Relaxed structures from a DFT study of an O vacancy holding one H in amorphous In-Ga oxide (In:Ga = 1:5)

They can include metastable forms and reference structures, such as a clean host or a free molecule. Learned potentials proposed many of the starting structures, and made any amorphous part.

A periodic cell (Ga60HIn12O107, charge +1), relaxed in r2SCAN:
180
Lattice="13.0567 0 0 0 13.0567 0 0 0 13.0567" pbc="T T T"
Ga 11.402 1.143 0.123
O 5.223 10.686 0.077
O 12.377 10.334 0.24
O 12.619 2.507 0.33
Ga 9.564 5.317 0.375
O 1.727 0.442 0.583
O 6.047 5.637 0.574
In 7.193 10.413 0.619
Ga 6.352 1.33 0.814
Ga 12.154 4.205 0.798
O 4.621 0.469 0.904
O 12.739 7.497 0.88
O 9.796 8.739 0.941
Ga 2.288 4.072 1.228
O 3.374 5.511 1.27
O 0.614 4.891 1.513
O 10.817 0.332 1.636
Ga 2.831 8.892 1.572
Ga 9.654 11.906 1.567
Ga 3.029 1.005 1.718
O 1.972 10.489 1.709
O 10.657 4.526 1.823
O 8.637 6.222 1.847
O 4.408 7.989 1.902
In 11.616 9.228 1.883
Ga 6.835 5.566 2.204
O 7.252 9.019 2.231
O 7.919 11.951 2.196
O 3.039 2.74 2.274
Ga 0.404 6.626 2.31
Ga 8.795 8.002 2.326
O 6.72 1.485 2.582
O 1.948 7.58 2.573
O 10.8 11.027 2.678
O 7.687 4.03 2.797
Ga 3.309 6.385 2.889
Ga 5.754 8.345 3.108
Ga 11.689 12.655 3.267
O 2.762 0.283 3.408
O 5.119 4.434 3.402
O 12.973 9.006 3.44
Ga 1.111 10.439 3.376
In 9.563 4.524 3.546
O 0.368 12.097 3.459
Ga 7.155 12.929 3.515
O 2.271 4.88 3.619
O 6.496 6.701 3.615
O 10.072 8.105 3.609
O 12.601 1.408 3.675
Ga 6.381 3.02 3.652
O 5.538 12.109 3.788
Ga 3.46 3.445 4.048
O 12.898 6.267 4.024
Ga 1.167 0.776 4.302
Ga 4.299 0.286 4.405
O 9.787 2.658 4.538
O 3.948 6.9 4.515
O 5.008 9.256 4.47
O 4.85 2.033 4.564
Ga 0.784 4.693 4.733
O 2.344 10.128 4.652
O 10.622 13.035 4.739
Ga 5.28 5.675 4.935
Ga 11.467 2.011 4.975
O 1.93 2.599 4.963
O 12.159 3.897 5.037
O 7.637 0.627 5.146
Ga 12.919 7.871 5.056
Ga 9.951 8.745 5.298
Ga 5.157 10.86 5.32
O 6.999 3.35 5.418
Ga 3.303 8.518 5.413
O 9.563 5.358 5.499
Ga 8.465 2.221 5.722
O 9.123 10.347 5.66
O 4.245 4.266 5.815
O 1.54 7.78 5.834
O 11.713 9.139 5.76
Ga 9.97 11.97 6.048
O 4.162 12.427 5.951
O 1.096 13.05 5.989
Ga 11.288 5.017 6.279
O 6.702 11.058 6.281
Ga 5.296 2.837 6.394
O 6.359 6.223 6.361
In 2.264 11.363 6.409
O 1.559 4.857 6.469
O 8.737 7.9 6.526
Ga 8.203 6.066 6.591
O 12.079 6.65 6.601
O 3.854 9.933 6.593
O 11.666 1.482 6.755
Ga 2.308 3.142 6.768
Ga 7.795 9.643 6.972
In 6.882 12.976 7.047
Ga 1.989 6.545 7.139
O 3.696 7.238 7.147
O 3.773 2.124 7.279
Ga 12.104 10.021 7.347
Ga 0.163 0.695 7.406
O 8.902 12.776 7.389
O 9.138 2.441 7.478
O 11.093 11.527 7.5
O 6.456 1.999 7.633
Ga 5.456 7.275 7.633
O 0.832 10.229 7.555
O 6.205 8.937 7.68
O 1.054 2.289 7.825
O 11.394 4.262 7.906
Ga 10.92 2.545 8.128
O 8.062 4.968 8.155
Ga 12.136 7.004 8.441
O 2.968 12.005 8.445
Ga 7.74 3.107 8.514
H 5.197 4.347 8.52
In 4.58 10.241 8.459
O 8.817 10.154 8.524
O 11.436 8.748 8.558
O 5.612 12.327 8.579
O 0.928 6.653 8.71
In 3.945 0.714 8.807
Ga 9.557 11.848 8.847
O 0.285 12.712 8.882
O 5.681 6.943 9.423
Ga 9.762 8.829 9.397
Ga 0.631 2.805 9.537
O 2.365 4.113 9.515
In 1.483 10.899 9.454
O 11.936 1.861 9.558
O 10.887 6.382 9.668
O 3.052 9.541 9.737
Ga 5.405 5.157 9.82
O 8.251 7.812 9.762
In 8.719 5.811 10.031
Ga 1.421 5.561 10.145
O 8.063 12.31 10.149
O 4.527 2.138 10.238
O 7.606 2.281 10.233
O 9.807 3.874 10.242
O 5.779 10.039 10.247
Ga 6.37 11.769 10.205
O 10.51 12.351 10.345
Ga 12.211 13.044 10.278
O 13.045 4.353 10.377
Ga 11.344 4.854 10.619
Ga 6.571 8.3 10.639
O 1.691 1.782 10.676
O 6.977 4.899 10.778
O 0.077 11.125 10.928
Ga 3.21 3.27 10.98
O 13.042 8.24 11.089
O 10.337 9.305 11.11
O 5.233 12.883 11.149
Ga 6.08 1.588 11.173
O 4.387 4.765 11.334
Ga 8.963 2.8 11.471
Ga 12.095 9.709 11.544
In 3.898 9.559 11.629
Ga 8.98 12.784 11.681
O 1.896 6.148 11.792
O 5.12 7.903 11.784
O 2.849 11.439 12.002
O 12.685 0.337 12.079
O 9.922 1.346 12.086
O 9.133 6.526 12.074
O 7.584 9.056 12.107
Ga 9.252 8.341 12.279
Ga 1.066 1.717 12.426
O 7.342 0.65 12.473
Ga 6.618 4.364 12.495
O 11.226 4.945 12.463
Ga 0.89 7.559 12.463
O 5.808 2.706 12.721
O 2.328 3.147 12.691
In 4.075 6.414 12.652
Ga 4.367 12.234 12.675
O 8.432 3.868 12.891
O 2.541 8.425 12.871
O 9.058 11.442 12.949
In 1.003 11.555 13.023

A periodic cell (Ga60HIn12O107, charge +1), relaxed in HSE06:
180
Lattice="13.0567 0 0 0 13.0567 0 0 0 13.0567" pbc="T T T"
Ga 11.392 1.139 0.122
O 5.259 10.687 0.067
O 12.405 10.333 0.234
O 12.602 2.503 0.342
Ga 9.564 5.318 0.38
O 1.718 0.443 0.571
O 6.035 5.621 0.58
In 7.207 10.395 0.621
Ga 6.349 1.339 0.809
Ga 12.145 4.194 0.829
O 4.62 0.476 0.902
O 12.758 7.504 0.885
O 9.815 8.728 0.942
Ga 2.289 4.082 1.227
O 3.361 5.533 1.26
O 0.61 4.888 1.52
O 10.812 0.332 1.638
Ga 2.825 8.892 1.571
Ga 9.648 11.915 1.571
Ga 3.021 1.014 1.702
O 1.97 10.488 1.721
O 10.644 4.527 1.841
O 8.625 6.235 1.827
O 4.4 8.004 1.918
In 11.633 9.238 1.864
Ga 6.839 5.581 2.2
O 7.256 9.015 2.231
O 7.923 11.946 2.208
O 3.036 2.744 2.264
Ga 0.411 6.624 2.308
Ga 8.804 8.005 2.324
O 6.725 1.491 2.576
O 1.946 7.583 2.572
O 10.811 11.028 2.652
O 7.68 4.045 2.803
Ga 3.311 6.397 2.886
Ga 5.753 8.354 3.113
Ga 11.685 12.647 3.275
O 2.758 0.296 3.393
O 5.114 4.426 3.406
O 12.964 9.016 3.437
Ga 1.111 10.439 3.383
O 0.363 12.092 3.481
Ga 7.153 12.933 3.511
Ga 6.377 3.022 3.646
In 9.549 4.495 3.552
O 2.276 4.883 3.613
O 6.474 6.702 3.607
O 10.053 8.102 3.622
O 12.601 1.397 3.684
O 5.543 12.115 3.795
Ga 3.459 3.443 4.041
O 12.911 6.275 4.021
Ga 1.165 0.76 4.303
Ga 4.29 0.28 4.392
O 3.944 6.904 4.516
O 5.003 9.265 4.472
O 4.847 2.023 4.556
O 9.796 2.652 4.553
Ga 0.794 4.707 4.731
O 2.332 10.125 4.668
O 10.623 13.01 4.745
Ga 5.269 5.674 4.932
Ga 11.483 2.025 4.974
O 1.939 2.598 4.958
O 12.171 3.904 5.027
Ga 12.922 7.876 5.049
O 7.643 0.61 5.148
Ga 9.943 8.735 5.307
Ga 5.155 10.863 5.324
O 7.002 3.324 5.406
Ga 3.3 8.523 5.419
O 9.553 5.354 5.484
Ga 8.466 2.201 5.721
O 9.115 10.332 5.674
O 4.253 4.256 5.807
O 1.537 7.785 5.838
O 11.706 9.123 5.766
O 4.143 12.414 5.928
O 1.11 0.001 5.997
Ga 9.969 11.951 6.052
Ga 11.282 5.021 6.256
O 6.692 11.053 6.296
Ga 5.297 2.822 6.373
O 6.356 6.215 6.357
In 2.263 11.362 6.412
O 1.576 4.859 6.458
O 8.73 7.888 6.531
Ga 8.199 6.058 6.588
O 12.078 6.641 6.596
O 3.851 9.936 6.602
O 11.68 1.488 6.746
Ga 2.309 3.138 6.755
Ga 7.793 9.634 6.983
Ga 1.986 6.548 7.136
O 3.693 7.236 7.147
In 6.896 12.963 7.051
O 3.776 2.129 7.276
Ga 0.176 0.707 7.408
Ga 12.102 10.006 7.35
O 8.903 12.757 7.393
O 9.13 2.424 7.478
O 11.082 11.501 7.503
O 6.457 1.984 7.614
Ga 5.453 7.269 7.63
O 0.823 10.254 7.561
O 6.198 8.931 7.678
O 1.056 2.303 7.826
O 11.363 4.263 7.876
Ga 10.918 2.549 8.105
O 8.063 4.959 8.154
Ga 12.129 6.985 8.432
O 2.961 12.03 8.435
Ga 7.729 3.1 8.501
H 5.234 4.31 8.54
O 8.821 10.14 8.533
In 4.584 10.239 8.458
O 11.432 8.73 8.552
O 5.611 12.328 8.578
O 0.924 6.647 8.701
In 3.96 0.717 8.783
Ga 9.561 11.833 8.849
O 0.266 12.728 8.886
O 5.685 6.934 9.417
Ga 9.769 8.819 9.406
In 1.484 10.928 9.443
O 11.929 1.882 9.54
Ga 0.625 2.828 9.533
O 2.352 4.118 9.527
O 10.884 6.374 9.666
O 3.062 9.592 9.745
Ga 5.418 5.155 9.829
O 8.259 7.804 9.779
In 8.72 5.806 10.029
Ga 1.415 5.571 10.146
O 4.502 2.109 10.248
O 7.593 2.3 10.229
O 5.789 10.034 10.24
Ga 6.372 11.765 10.201
O 8.065 12.299 10.153
Ga 12.193 0.032 10.269
O 9.808 3.892 10.273
O 10.51 12.36 10.338
O 13.031 4.377 10.361
Ga 6.574 8.297 10.647
O 1.66 1.808 10.685
Ga 11.338 4.873 10.655
O 6.981 4.92 10.797
O 0.117 11.121 10.943
Ga 3.196 3.263 10.978
O 13.035 8.232 11.099
O 10.352 9.301 11.113
Ga 6.075 1.592 11.172
O 5.261 12.88 11.161
O 4.379 4.759 11.322
Ga 8.955 2.8 11.472
Ga 12.114 9.715 11.54
In 3.901 9.56 11.63
Ga 8.971 12.787 11.681
O 1.907 6.169 11.78
O 5.104 7.899 11.773
O 2.88 11.431 12.039
O 12.668 0.355 12.066
O 9.915 1.346 12.083
O 9.162 6.52 12.068
O 7.592 9.032 12.122
Ga 9.267 8.332 12.279
Ga 1.048 1.724 12.431
O 7.349 0.677 12.472
Ga 6.631 4.364 12.504
O 11.236 4.947 12.494
Ga 0.899 7.568 12.464
In 4.077 6.398 12.634
O 5.812 2.711 12.715
O 2.32 3.15 12.695
Ga 4.399 12.229 12.682
O 8.436 3.866 12.896
O 2.538 8.447 12.87
In 1.027 11.546 13.018
O 9.041 11.454 12.957

A periodic cell (Ga60In12O108), relaxed in r2SCAN:
180
Lattice="13.0567 0 0 0 13.0567 0 0 0 13.0567" pbc="T T T"
Ga 11.408 1.136 0.135
O 5.233 10.662 0.097
O 12.403 10.317 0.257
O 12.628 2.497 0.354
Ga 9.597 5.313 0.412
O 1.743 0.438 0.586
O 6.071 5.582 0.597
In 7.21 10.405 0.631
Ga 6.37 1.329 0.848
O 4.629 0.466 0.908
Ga 12.177 4.188 0.861
O 12.786 7.484 0.893
O 9.821 8.694 0.952
Ga 2.308 4.057 1.21
O 3.377 5.508 1.253
O 0.645 4.879 1.546
O 10.812 0.331 1.647
Ga 2.862 8.879 1.569
Ga 9.664 11.89 1.582
Ga 3.038 1.001 1.74
O 2.008 10.483 1.727
O 10.675 4.496 1.868
O 8.634 6.178 1.869
O 4.441 7.962 1.867
In 11.627 9.208 1.898
O 7.284 9.023 2.239
O 7.93 11.932 2.204
O 3.006 2.74 2.283
Ga 6.795 5.503 2.271
Ga 0.448 6.627 2.33
Ga 8.799 7.961 2.333
O 6.781 1.502 2.597
O 1.993 7.579 2.594
O 10.82 11.022 2.686
O 7.691 4.013 2.93
Ga 3.354 6.37 2.889
Ga 5.768 8.35 3.086
Ga 11.699 12.666 3.264
O 2.747 0.279 3.431
O 5.178 4.511 3.376
O 13 8.996 3.444
Ga 1.117 10.45 3.378
O 0.373 12.11 3.437
Ga 7.175 12.941 3.508
In 9.583 4.517 3.592
O 2.314 4.895 3.64
O 6.548 6.745 3.619
O 10.105 8.126 3.592
O 12.584 1.425 3.699
Ga 6.356 3.001 3.765
O 5.54 12.146 3.777
O 12.932 6.258 4.037
Ga 3.478 3.451 4.084
Ga 1.156 0.796 4.315
Ga 4.312 0.333 4.406
O 4.793 2.074 4.404
O 4.945 9.317 4.365
O 3.99 6.939 4.507
O 9.764 2.68 4.648
Ga 0.807 4.652 4.728
O 2.317 10.168 4.687
O 10.654 13.048 4.744
Ga 5.318 5.707 4.938
Ga 11.441 1.995 5.019
O 1.88 2.64 4.968
O 7.689 0.614 5.129
O 12.167 3.887 5.05
Ga 12.953 7.857 5.074
Ga 10.008 8.784 5.276
Ga 5.153 10.877 5.276
Ga 3.308 8.553 5.378
O 9.63 5.43 5.482
O 6.93 3.312 5.568
O 9.191 10.38 5.654
Ga 8.424 2.218 5.805
O 4.269 4.316 5.776
O 1.579 7.79 5.843
O 11.767 9.146 5.774
O 1.054 0.012 6.005
O 4.2 12.465 5.959
Ga 10.019 11.991 6.063
O 6.747 10.994 6.164
Ga 11.316 5.019 6.299
O 6.434 6.256 6.332
In 2.29 11.408 6.437
O 1.557 4.871 6.475
O 8.785 7.955 6.498
Ga 8.286 6.121 6.616
O 12.12 6.651 6.63
O 3.89 9.945 6.566
O 11.552 1.473 6.816
Ga 2.219 3.139 6.799
Ga 5.299 3.112 6.782
Ga 7.834 9.633 6.945
In 6.904 12.881 6.983
Ga 2.036 6.546 7.138
O 3.739 7.234 7.165
O 3.711 2.2 7.275
Ga 0.079 0.688 7.417
Ga 12.151 10.031 7.368
O 8.93 12.77 7.39
O 11.144 11.543 7.514
O 8.979 2.46 7.593
Ga 5.51 7.249 7.615
O 0.873 10.263 7.594
O 6.298 1.681 7.689
O 6.248 8.919 7.683
O 0.936 2.308 7.811
O 11.403 4.237 7.911
O 8.319 5.085 8.14
Ga 10.792 2.575 8.194
O 5.838 4.051 8.378
O 3.011 12.061 8.422
Ga 12.188 7.016 8.47
In 4.608 10.174 8.453
O 8.839 10.161 8.515
In 4.191 0.701 8.639
Ga 7.502 3.151 8.554
O 11.462 8.757 8.569
O 5.678 12.119 8.552
O 0.982 6.66 8.717
Ga 9.571 11.857 8.858
O 0.283 12.743 8.913
O 2.404 4.103 9.448
O 5.715 6.881 9.397
Ga 9.787 8.855 9.41
Ga 0.55 2.784 9.533
In 1.547 10.989 9.479
O 11.87 1.858 9.589
O 10.97 6.394 9.718
O 3.072 9.567 9.745
Ga 5.516 5.114 9.835
O 8.291 7.828 9.807
In 8.809 5.82 10.021
Ga 1.483 5.538 10.127
Ga 6.412 11.685 10.208
O 8.085 12.291 10.168
Ga 12.2 0 10.301
O 4.526 2.041 10.255
O 7.601 2.287 10.285
O 9.89 3.873 10.292
O 5.803 9.962 10.28
O 0.031 4.357 10.393
O 10.525 12.32 10.366
O 1.638 1.81 10.676
Ga 11.401 4.88 10.695
Ga 6.605 8.254 10.667
O 7.062 4.934 10.839
Ga 3.198 3.198 10.908
O 0.124 11.114 10.955
O 13.044 8.206 11.103
O 10.364 9.311 11.126
Ga 6.095 1.547 11.2
O 4.399 4.705 11.243
O 5.302 12.821 11.151
Ga 8.997 2.793 11.465
In 3.929 9.536 11.635
Ga 12.132 9.698 11.555
Ga 8.977 12.77 11.71
O 1.952 6.145 11.774
O 5.128 7.847 11.77
O 2.878 11.433 12.005
O 12.689 0.332 12.096
O 9.931 1.326 12.095
O 9.189 6.507 12.088
O 7.6 9.016 12.149
Ga 9.282 8.325 12.285
Ga 1.075 1.718 12.438
O 7.353 0.611 12.52
Ga 6.712 4.331 12.534
O 11.287 4.973 12.53
Ga 0.924 7.541 12.463
In 4.119 6.329 12.617
O 5.846 2.697 12.736
O 2.355 3.142 12.668
Ga 4.4 12.223 12.674
O 8.503 3.831 12.932
O 2.54 8.451 12.867
O 9.082 11.414 12.961
In 1.036 11.537 13.038

A periodic cell (Ga60HIn12O107, net moment 1 μB), relaxed in r2SCAN:
180
Lattice="13.0567 0 0 0 13.0567 0 0 0 13.0567" pbc="T T T"
O 5.157 10.636 0.002
Ga 11.355 1.082 0.069
O 12.546 2.499 0.222
O 12.485 10.235 0.187
Ga 9.584 5.321 0.336
In 1.016 11.55 0.443
O 1.735 0.487 0.606
O 6.076 5.574 0.602
In 7.152 10.464 0.575
Ga 12.206 4.219 0.764
O 9.875 8.608 0.791
O 4.555 0.413 0.914
Ga 6.311 1.24 0.881
O 12.854 7.414 0.982
Ga 2.305 4.043 1.23
O 3.327 5.516 1.272
O 10.816 0.286 1.621
O 0.636 4.816 1.606
Ga 2.991 8.741 1.583
Ga 9.632 11.866 1.586
O 10.665 4.445 1.734
Ga 3.017 1.041 1.772
In 11.647 9.16 1.836
O 2.268 10.373 1.799
O 8.639 6.174 1.86
O 4.569 7.812 1.902
Ga 8.847 7.983 2.197
O 7.321 9.05 2.197
O 7.895 11.964 2.19
O 3.036 2.766 2.329
Ga 6.777 5.553 2.302
Ga 0.545 6.588 2.431
O 6.746 1.508 2.609
O 0.3 11.85 2.608
O 2.102 7.555 2.709
O 10.75 10.952 2.702
O 7.654 4.003 2.856
Ga 3.476 6.306 2.957
Ga 5.843 8.396 3.122
Ga 11.773 12.608 3.156
O 5.204 4.687 3.345
Ga 1.145 10.378 3.307
In 9.576 4.429 3.426
O 10.218 8.231 3.393
O 13.037 8.93 3.42
O 2.7 0.302 3.47
Ga 7.182 12.957 3.519
O 12.71 1.286 3.655
Ga 6.313 3.057 3.742
O 2.379 4.932 3.694
O 6.669 6.816 3.74
O 5.563 12.167 3.826
O 13.024 6.213 4.131
Ga 3.482 3.476 4.181
O 4.83 9.474 4.176
Ga 4.311 0.336 4.395
Ga 1.304 1.119 4.444
O 4.786 2.096 4.383
O 9.815 2.665 4.576
O 4.027 7.036 4.598
O 2.234 10.302 4.722
O 10.782 13.052 4.702
Ga 0.941 4.556 4.84
Ga 11.485 1.902 4.929
Ga 10.129 9.238 4.898
O 1.889 2.775 5.006
O 12.277 3.79 5.027
Ga 5.373 5.815 5.007
O 7.699 0.638 5.139
Ga 12.962 7.853 5.107
O 9.809 5.453 5.232
Ga 3.236 8.699 5.18
Ga 5.127 10.866 5.337
O 6.956 3.392 5.51
O 9.178 10.665 5.453
Ga 8.426 2.282 5.721
O 4.335 4.379 5.714
O 11.81 9.259 5.71
O 1.076 0.033 5.938
O 1.626 7.873 5.878
O 8.834 8.231 5.915
O 4.208 12.479 5.966
Ga 10.031 12.146 6.111
Ga 11.43 4.991 6.161
Ga 8.682 6.478 6.18
O 6.691 10.943 6.252
In 2.341 11.448 6.532
O 1.639 4.967 6.591
O 12.097 6.671 6.575
O 3.881 9.867 6.573
O 11.654 1.451 6.745
Ga 7.797 9.565 6.804
Ga 5.337 3.315 6.87
In 6.822 12.921 6.933
Ga 2.115 6.671 7.197
O 6.316 8.442 7.262
Ga 0.202 0.743 7.392
O 3.732 2.392 7.395
Ga 12.129 10.092 7.363
O 8.82 12.738 7.439
O 9.063 2.291 7.471
Ga 2.312 3.525 7.545
Ga 6.033 6.606 7.633
O 3.837 7.101 7.587
O 0.845 10.358 7.606
O 11.07 11.56 7.568
O 6.309 1.869 7.677
O 7.935 6.087 7.731
O 11.155 4.279 7.78
O 0.879 2.427 7.915
Ga 10.823 2.532 8.05
O 5.47 4.755 8.117
Ga 12.15 7.024 8.41
In 4.46 8.964 8.37
O 8.819 10.006 8.36
O 2.778 12.316 8.43
O 11.45 8.751 8.494
O 5.61 12.427 8.493
H 7.745 4.177 8.649
In 4.085 0.785 8.701
Ga 7.661 2.67 8.666
O 0.926 6.716 8.707
Ga 9.374 11.736 8.872
O 0.24 12.933 8.968
O 2.52 4.248 9.356
Ga 9.792 8.776 9.36
O 5.75 6.983 9.491
In 1.527 11.072 9.505
O 11.604 1.871 9.612
Ga 0.239 2.613 9.633
O 10.84 6.409 9.583
O 2.931 9.514 9.738
Ga 5.356 5.188 9.899
In 8.618 5.753 9.857
O 8.307 7.822 9.928
O 5.678 9.819 9.996
Ga 6.132 11.595 10.013
Ga 1.393 5.556 10.081
O 12.991 4.364 10.222
O 7.893 11.965 10.213
O 4.534 2.147 10.283
O 9.786 3.946 10.303
O 10.297 12.365 10.341
Ga 12.071 12.789 10.3
O 7.653 1.945 10.396
Ga 11.318 4.961 10.637
O 12.838 11.019 10.589
O 1.595 1.933 10.673
Ga 6.572 8.279 10.714
O 6.936 4.829 10.81
Ga 3.143 3.245 10.948
O 13.002 8.095 11.148
O 10.34 9.288 11.061
O 5.073 12.76 11.067
Ga 6.011 1.416 11.254
O 4.3 4.742 11.319
Ga 9.006 2.762 11.469
Ga 12.117 9.622 11.504
In 3.793 9.52 11.615
Ga 8.811 12.691 11.671
O 1.847 6.023 11.767
O 5.067 7.897 11.802
O 12.651 0.271 12.048
O 9.093 6.441 12.011
O 2.672 11.378 12.078
O 9.787 1.254 12.174
Ga 9.217 8.271 12.152
O 7.545 9.032 12.154
Ga 1.027 1.689 12.43
O 11.333 5.086 12.465
Ga 0.894 7.437 12.504
O 7.143 0.349 12.558
Ga 6.699 4.292 12.553
O 2.337 3.103 12.706
In 4.133 6.367 12.699
Ga 4.258 12.185 12.653
O 5.878 2.627 12.754
O 8.493 3.811 12.915
O 2.571 8.279 12.906
O 9.055 11.38 12.971

A periodic cell (Ga60HIn12O107, net moment 1 μB), relaxed in HSE06:
180
Lattice="13.0567 0 0 0 13.0567 0 0 0 13.0567" pbc="T T T"
O 5.191 10.636 0
Ga 11.342 1.086 0.061
O 12.537 2.494 0.246
O 12.515 10.242 0.198
Ga 9.577 5.316 0.341
In 1.054 11.532 0.485
O 1.72 0.486 0.606
O 6.069 5.571 0.594
In 7.165 10.443 0.58
Ga 12.194 4.206 0.788
O 9.881 8.611 0.788
O 4.555 0.423 0.914
Ga 6.309 1.252 0.876
O 12.855 7.42 0.986
Ga 2.304 4.055 1.223
O 3.324 5.53 1.261
O 10.812 0.288 1.612
O 0.632 4.818 1.601
Ga 2.98 8.729 1.587
Ga 9.624 11.876 1.578
Ga 3.01 1.053 1.757
O 10.656 4.457 1.753
O 8.625 6.182 1.843
In 11.646 9.168 1.834
O 2.273 10.358 1.831
O 4.557 7.821 1.92
Ga 8.848 7.984 2.186
O 7.317 9.041 2.195
O 7.898 11.958 2.198
O 3.031 2.773 2.312
Ga 6.776 5.555 2.291
Ga 0.535 6.581 2.429
O 6.756 1.509 2.6
O 0.304 11.837 2.63
O 2.089 7.544 2.701
O 10.756 10.96 2.671
O 7.654 4.008 2.848
Ga 3.466 6.311 2.955
Ga 5.84 8.397 3.126
Ga 11.771 12.602 3.146
O 5.209 4.675 3.331
Ga 1.141 10.363 3.327
In 9.563 4.402 3.432
O 10.204 8.244 3.387
O 13.026 8.928 3.422
O 2.703 0.317 3.455
Ga 7.181 12.96 3.514
O 12.71 1.274 3.659
Ga 6.314 3.057 3.736
O 2.387 4.928 3.69
O 6.652 6.808 3.729
O 5.571 12.168 3.836
O 13.035 6.208 4.133
Ga 3.49 3.47 4.168
O 4.852 9.464 4.209
Ga 4.31 0.329 4.382
Ga 1.308 1.117 4.436
O 4.786 2.087 4.356
O 9.82 2.657 4.584
O 4.024 7.034 4.596
O 2.235 10.287 4.735
O 10.789 13.035 4.701
Ga 0.957 4.548 4.845
Ga 11.489 1.891 4.924
Ga 10.117 9.207 4.913
O 1.896 2.772 4.985
O 12.291 3.789 5.022
Ga 5.372 5.808 4.981
O 7.698 0.629 5.139
Ga 12.969 7.842 5.105
O 9.803 5.452 5.218
Ga 3.247 8.697 5.201
Ga 5.132 10.87 5.351
O 6.97 3.384 5.49
O 9.172 10.64 5.454
Ga 8.424 2.268 5.722
O 4.361 4.367 5.694
O 11.802 9.232 5.71
O 1.091 0.044 5.938
O 1.628 7.867 5.882
O 8.822 8.215 5.928
O 4.188 12.466 5.944
Ga 11.431 4.987 6.138
Ga 10.027 12.122 6.097
Ga 8.678 6.462 6.182
O 6.685 10.95 6.282
In 2.339 11.45 6.524
O 1.666 4.964 6.591
O 12.099 6.657 6.57
O 3.879 9.871 6.588
O 11.673 1.459 6.732
Ga 7.795 9.563 6.814
Ga 5.345 3.327 6.875
In 6.834 12.927 6.942
Ga 2.112 6.674 7.207
O 6.313 8.445 7.277
Ga 0.213 0.753 7.388
O 3.744 2.408 7.417
Ga 12.12 10.074 7.354
O 8.826 12.73 7.426
O 9.068 2.285 7.469
Ga 2.318 3.532 7.569
O 3.823 7.116 7.615
O 0.834 10.364 7.588
O 11.059 11.536 7.552
O 6.332 1.885 7.651
O 7.944 6.089 7.741
Ga 6.053 6.617 7.654
O 11.145 4.276 7.752
O 0.891 2.428 7.925
Ga 10.83 2.534 8.028
O 5.469 4.771 8.116
Ga 12.138 7.004 8.402
In 4.455 8.969 8.378
O 8.823 10.005 8.366
O 2.761 12.326 8.419
O 11.443 8.732 8.484
O 5.609 12.472 8.5
H 7.738 4.191 8.643
In 4.062 0.788 8.701
Ga 7.67 2.679 8.66
O 0.913 6.703 8.706
Ga 9.377 11.738 8.862
O 0.221 12.925 8.95
O 2.505 4.248 9.373
Ga 9.799 8.783 9.37
O 5.768 6.982 9.507
In 1.509 11.068 9.47
O 11.605 1.882 9.586
Ga 0.232 2.623 9.634
O 10.846 6.393 9.588
O 2.947 9.561 9.747
Ga 5.366 5.193 9.9
In 8.623 5.761 9.871
O 8.323 7.824 9.945
O 5.69 9.826 9.982
Ga 6.13 11.604 10.003
Ga 1.379 5.558 10.088
O 12.979 4.37 10.225
O 7.89 11.982 10.197
O 4.507 2.123 10.295
O 9.777 3.956 10.317
O 10.298 12.359 10.33
Ga 12.07 12.791 10.296
O 7.639 1.961 10.391
O 12.855 11.031 10.595
O 1.575 1.945 10.683
Ga 11.31 4.958 10.657
Ga 6.571 8.292 10.72
O 6.941 4.831 10.811
Ga 3.134 3.244 10.955
O 10.358 9.285 11.067
O 5.087 12.754 11.079
O 13.013 8.116 11.161
Ga 6.006 1.417 11.252
O 4.298 4.747 11.309
Ga 8.992 2.764 11.467
Ga 12.133 9.639 11.514
In 3.781 9.527 11.627
Ga 8.802 12.694 11.66
O 1.844 6.04 11.762
O 5.045 7.906 11.793
O 12.629 0.306 12.025
O 9.115 6.437 12.01
Ga 9.228 8.265 12.147
O 2.703 11.368 12.139
O 9.779 1.256 12.161
O 7.551 9.012 12.164
Ga 1.01 1.688 12.433
Ga 6.697 4.292 12.55
O 11.325 5.061 12.483
Ga 0.894 7.446 12.511
O 7.146 0.377 12.553
O 5.875 2.632 12.747
O 2.326 3.106 12.706
In 4.136 6.364 12.688
Ga 4.292 12.179 12.668
O 8.486 3.812 12.913
O 2.564 8.293 12.911
O 9.031 11.394 12.969
